Relaxed structures: Fm-3m VH2(110) on I-42d ZnGeAs2(101)

6 cells of VH2(110) on 2 of ZnGeAs2(101), with [1-10] along [010]; the film is strained by −0.2% and −4.4% in the plane and +1.3% along its normal. The learned potential PET-MAD placed the film on the substrate, for up to three pairs of terminations. DFT then relaxed up to 6 Å on each side of the interface, with the rest of the substrate held and the rest of the film rigid, and the same atoms of each slab alone.

The interface (40 As, 20 Ge, 84 H, 42 V and 20 Zn atoms), relaxed in r2SCAN+rVV10:
206
Lattice="5.655 0 0 0 12.5163 0 0 0 50.4" pbc="T T F"
As 1.782 1.781 7.428
Zn 0.07 0.329 7.945
Zn 0.447 3.404 8.657
As 1.59 5.558 8.793
As 4.089 11.472 8.882
Ge 2.817 0.983 9.483
As 1.464 9.242 9.895
Ge 0.309 7.188 9.991
As 4.263 2.873 10.153
Ge 2.864 4.763 10.734
Ge 5.639 11.012 10.747
As 1.414 0.39 11.414
As 4.168 6.7 11.464
Zn 0.025 2.287 12.041
Zn 2.746 8.642 11.962
As 1.433 4.185 12.651
As 4.24 10.441 12.665
Zn 0 6.064 13.289
Zn 2.828 12.322 13.289
As 4.241 1.691 13.922
As 1.414 7.95 13.922
Ge 2.828 3.574 14.55
Ge 0 9.832 14.55
As 4.238 5.458 15.18
As 1.41 11.716 15.18
Ge 0 1.083 15.811
Ge 2.828 7.342 15.811
As 1.414 2.966 16.439
As 4.241 9.224 16.439
Zn 0 4.851 17.072
Zn 2.828 11.109 17.072
As 4.245 0.477 17.703
As 1.417 6.735 17.703
Zn 2.828 2.361 18.334
Zn 0 8.619 18.334
As 4.241 4.247 18.967
As 1.414 10.505 18.967
Ge 2.828 6.129 19.595
Ge 0 12.387 19.595
As 1.41 1.754 20.226
As 4.238 8.013 20.226
Ge 0 3.638 20.856
Ge 2.828 9.897 20.856
As 1.414 5.521 21.483
As 4.241 11.779 21.483
Zn 2.828 1.148 22.117
Zn 0 7.406 22.117
As 4.245 3.032 22.748
As 1.417 9.29 22.748
Zn 2.828 4.916 23.379
Zn 0 11.174 23.379
As 1.414 0.543 24.012
As 4.241 6.801 24.012
Ge 0 2.426 24.64
Ge 2.828 8.684 24.64
As 1.41 4.309 25.27
As 4.238 10.568 25.27
Ge 0 6.194 25.901
Ge 2.828 12.452 25.901
As 4.241 1.818 26.528
As 1.414 8.076 26.528
Zn 0.09 10.031 27.059
Zn 2.789 3.665 27.194
As 4.259 5.535 27.801
As 1.371 11.952 27.778
Zn 2.914 7.459 28.357
Zn 5.519 1.254 28.605
As 4.258 9.442 28.838
As 1.442 3.035 29.15
Ge 2.894 11.395 29.572
Ge 5.654 4.877 29.712
As 1.46 6.801 30.22
Ge 0.219 8.867 30.578
As 4.179 0.631 30.689
Ge 2.501 2.451 31.322
As 1.024 11.065 31.368
As 4.261 4.16 31.64
Zn 3.041 6.217 31.912
Zn 3.309 10.627 32.024
As 4.199 8.397 32.131
H 0.378 1.862 33.654
H 0.484 4.118 33.715
H 0.297 6.094 33.71
H 3.293 1.904 33.827
H 0.324 12.427 33.791
H 3.188 12.426 33.834
V 1.79 2.91 33.949
H 3.216 4.048 33.937
H 3.091 6.04 33.873
H 0.337 10.186 33.928
V 4.739 3.077 33.97
H 0.323 8.244 34.035
H 3.158 10.221 34.047
V 1.714 11.316 34.002
V 4.597 11.319 34.139
V 1.677 7.106 34.246
V 4.553 7.174 34.168
H 3.099 8.218 34.173
V 0.394 0.946 35.336
V 3.219 0.916 35.415
H 1.812 1.994 35.445
H 4.629 2.011 35.429
H 1.786 3.956 35.419
V 0.367 5.045 35.366
H 4.611 3.986 35.459
V 3.184 5.045 35.49
V 0.355 9.297 35.539
H 1.759 10.371 35.51
H 1.791 12.364 35.451
H 4.631 12.399 35.498
H 1.772 6.077 35.592
H 4.598 6.087 35.563
H 1.75 8.223 35.591
H 4.584 8.221 35.578
V 3.158 9.283 35.617
H 4.584 10.331 35.559
H 0.376 1.899 36.941
H 0.371 12.485 36.94
H 3.212 1.907 36.965
V 1.789 2.993 36.991
V 4.622 3.009 36.995
H 0.384 4.101 36.955
H 3.198 4.079 37.003
H 0.351 6.047 36.963
H 3.185 6.074 37.002
V 1.76 7.168 37.024
V 4.604 7.165 37.031
H 0.351 8.264 37.025
H 0.362 10.292 37.028
V 1.77 11.376 37.019
V 4.606 11.375 37.006
H 3.186 12.464 36.968
H 3.186 8.236 37.055
H 3.188 10.311 37.058
V 0.365 0.921 38.509
V 3.192 0.921 38.509
H 1.778 1.996 38.508
H 4.606 1.996 38.508
H 1.779 4.019 38.509
H 4.607 4.019 38.509
V 0.365 5.093 38.509
V 3.192 5.093 38.509
H 1.778 6.168 38.508
H 4.606 6.168 38.508
H 1.779 8.191 38.509
H 4.607 8.191 38.509
V 0.365 9.265 38.509
V 3.192 9.265 38.509
H 1.778 10.34 38.508
H 4.606 10.34 38.508
H 1.779 12.363 38.509
H 4.607 12.363 38.509
H 0.365 1.911 40.006
H 3.192 1.911 40.006
V 1.778 3.008 39.981
V 4.605 3.008 39.981
H 0.364 4.1 40.006
H 3.192 4.1 40.006
H 0.365 6.083 40.006
H 3.192 6.083 40.006
V 1.778 7.18 39.981
V 4.605 7.18 39.981
H 0.364 8.272 40.006
H 3.192 8.272 40.006
H 0.365 10.255 40.006
H 3.192 10.255 40.006
V 1.778 11.352 39.981
V 4.605 11.352 39.981
H 0.364 12.445 40.006
H 3.192 12.445 40.006
H 1.779 1.93 41.424
H 4.606 1.93 41.424
H 1.779 4.078 41.428
H 4.607 4.078 41.428
H 1.779 6.102 41.424
H 4.606 6.102 41.424
H 1.779 8.25 41.428
H 4.607 8.25 41.428
H 1.779 10.274 41.424
H 4.606 10.274 41.424
H 1.779 12.422 41.428
H 4.607 12.422 41.428
V 0.364 0.919 41.552
V 3.192 0.919 41.552
V 0.364 5.092 41.552
V 3.192 5.092 41.552
V 0.364 9.264 41.552
V 3.192 9.264 41.552
V 1.785 2.998 42.714
V 4.612 2.998 42.714
V 1.785 7.17 42.714
V 4.612 7.17 42.714
V 1.785 11.342 42.714
V 4.612 11.342 42.714
H 0.373 1.946 43.112
H 3.201 1.946 43.112
H 0.371 4.051 43.107
H 3.198 4.051 43.107
H 0.373 6.118 43.112
H 3.201 6.118 43.112
H 0.371 8.223 43.107
H 3.198 8.223 43.107
H 0.373 10.29 43.112
H 3.201 10.29 43.112
H 0.371 12.396 43.107
H 3.198 12.396 43.107

The strained slab of Fm-3m VH2(110) alone (84 H and 42 V atoms), relaxed in r2SCAN+rVV10:
126
Lattice="5.655 0 0 0 12.5163 0 0 0 22.4" pbc="T T F"
H 0.337 0.108 6.53
H 3.164 0.11 6.525
H 0.337 2.161 6.526
H 3.164 2.161 6.525
H 0.337 4.281 6.532
H 3.164 4.281 6.531
H 0.338 6.335 6.528
H 3.164 6.333 6.522
H 0.338 8.453 6.532
H 3.164 8.454 6.527
H 0.337 10.505 6.525
H 3.163 10.505 6.52
V 1.755 3.22 6.924
V 4.582 3.22 6.924
V 1.759 7.393 6.924
V 4.58 7.394 6.92
V 1.758 11.565 6.92
V 4.579 11.565 6.917
V 0.338 1.135 8.129
V 3.166 1.135 8.128
V 0.339 5.31 8.129
V 3.166 5.31 8.129
V 0.338 9.483 8.128
V 3.167 9.482 8.128
H 1.753 0.092 8.259
H 4.581 0.09 8.258
H 1.754 2.179 8.264
H 4.581 2.178 8.263
H 1.754 4.266 8.261
H 4.581 4.266 8.261
H 1.754 6.352 8.264
H 4.582 6.354 8.262
H 1.753 8.439 8.261
H 4.581 8.438 8.259
H 1.754 10.525 8.262
H 4.581 10.527 8.26
H 0.342 0.162 9.691
H 3.17 0.162 9.692
H 0.343 2.114 9.692
H 3.17 2.114 9.691
V 1.758 3.225 9.722
V 4.585 3.224 9.722
H 0.342 4.334 9.692
H 3.17 4.335 9.692
H 0.342 6.287 9.692
H 3.17 6.287 9.692
V 1.757 7.396 9.722
V 4.585 7.397 9.722
H 0.342 8.507 9.691
H 3.17 8.507 9.691
H 0.342 10.459 9.691
H 3.17 10.459 9.691
V 1.757 11.569 9.723
V 4.585 11.569 9.723
H 1.753 0.064 11.226
H 4.58 0.064 11.226
V 0.338 1.138 11.226
V 3.166 1.138 11.226
H 1.752 2.213 11.225
H 4.579 2.213 11.225
H 1.753 4.236 11.226
H 4.58 4.236 11.226
V 0.338 5.31 11.226
V 3.166 5.31 11.226
H 1.752 6.385 11.225
H 4.579 6.385 11.225
H 1.753 8.408 11.226
H 4.58 8.408 11.226
V 0.338 9.482 11.226
V 3.166 9.482 11.226
H 1.752 10.557 11.225
H 4.579 10.557 11.225
H 0.338 0.145 12.723
H 3.166 0.145 12.723
H 0.338 2.128 12.723
H 3.166 2.128 12.723
V 1.751 3.225 12.698
V 4.579 3.225 12.698
H 0.338 4.317 12.723
H 3.166 4.317 12.723
H 0.338 6.3 12.723
H 3.166 6.3 12.723
V 1.751 7.397 12.698
V 4.579 7.397 12.698
H 0.338 8.489 12.723
H 3.166 8.489 12.723
H 0.338 10.472 12.723
H 3.166 10.472 12.723
V 1.751 11.569 12.698
V 4.579 11.569 12.698
H 1.753 0.123 14.145
H 4.58 0.123 14.145
H 1.752 2.147 14.141
H 4.58 2.147 14.141
H 1.753 4.295 14.145
H 4.58 4.295 14.145
H 1.752 6.319 14.141
H 4.58 6.319 14.141
H 1.753 8.467 14.145
H 4.58 8.467 14.145
H 1.752 10.491 14.141
H 4.58 10.491 14.141
V 0.338 1.137 14.269
V 3.165 1.137 14.269
V 0.338 5.309 14.269
V 3.165 5.309 14.269
V 0.338 9.481 14.269
V 3.165 9.481 14.269
V 1.758 3.215 15.431
V 4.586 3.215 15.431
V 1.758 7.387 15.431
V 4.586 7.387 15.431
V 1.758 11.559 15.431
V 4.586 11.559 15.431
H 0.344 0.096 15.824
H 3.172 0.096 15.824
H 0.347 2.163 15.829
H 3.174 2.163 15.829
H 0.344 4.268 15.824
H 3.172 4.268 15.824
H 0.347 6.335 15.829
H 3.174 6.335 15.829
H 0.344 8.441 15.824
H 3.172 8.441 15.824
H 0.347 10.508 15.829
H 3.174 10.508 15.829
